Relaxed surfaces of Ag2GeS3 (Cmc21)

Miller indices refer to the conventional cell with roughly a = 11.8 Å, b = 7.0 Å, c = 6.4 Å. A slab's termination, or an adsorbate's site, needn't be the most stable one. Unless it was free, the lattice is the bulk crystal's, which may come from another functional.

A (100) slab (8 Ag, 4 Ge and 12 S atoms), relaxed in r2SCAN:
24
Lattice="6.4509 0 0 0 7.0404 0 0 0 24.0042" pbc="T T F"
S 5.712 1.465 7.142
S 2.487 5.575 7.142
Ag 3.44 0.722 7.803
Ag 0.214 6.318 7.803
Ge 6.223 2.415 9.022
Ge 2.997 4.625 9.022
S 2.117 2.522 9.074
S 5.342 4.519 9.074
Ag 3.183 1.025 10.922
S 5.69 1.387 10.883
S 2.465 5.653 10.883
Ag 6.408 6.016 10.922
S 2.465 2.133 13.122
Ag 6.408 2.496 13.082
Ag 3.183 4.545 13.082
S 5.69 4.908 13.122
S 5.342 0.998 14.93
S 2.117 6.042 14.93
Ge 2.997 1.105 14.982
Ge 6.223 5.935 14.982
Ag 0.214 2.798 16.201
Ag 3.44 4.242 16.201
S 2.487 2.055 16.862
S 5.712 4.985 16.862

A (010) slab (12 Ag, 6 Ge and 18 S atoms), relaxed in r2SCAN:
36
Lattice="6.4509 0 0 0 11.814 0 0 0 22.9782" pbc="T T F"
S 2.018 0 7.138
S 2.697 4.118 7.397
S 2.697 7.696 7.397
Ge 0.081 0 7.982
Ag 0.383 3.75 8.063
Ag 0.383 8.063 8.063
S 5.393 1.791 8.344
S 5.393 10.023 8.344
Ge 3.106 5.907 8.548
Ag 2.784 1.92 8.657
S 5.509 5.907 8.709
Ag 2.784 9.894 8.657
Ag 0.028 1.865 10.652
S 2.215 5.907 10.702
Ag 0.028 9.949 10.652
Ge 6.322 5.907 10.83
S 2.515 1.856 11.157
S 2.515 9.958 11.157
S 5.741 4.051 11.821
S 5.741 7.763 11.821
Ge 3.097 0 12.148
S 5.44 0 12.276
Ag 3.253 4.042 12.327
Ag 3.253 7.772 12.327
S 2.284 0 14.269
Ag 6.01 3.987 14.321
Ag 6.01 7.827 14.321
Ge 6.332 0 14.43
S 2.167 4.116 14.634
S 2.167 7.698 14.634
Ag 3.608 2.156 14.915
Ag 3.608 9.657 14.915
Ge 3.306 5.907 14.996
S 5.923 1.789 15.581
S 5.923 10.025 15.581
S 5.244 5.907 15.841
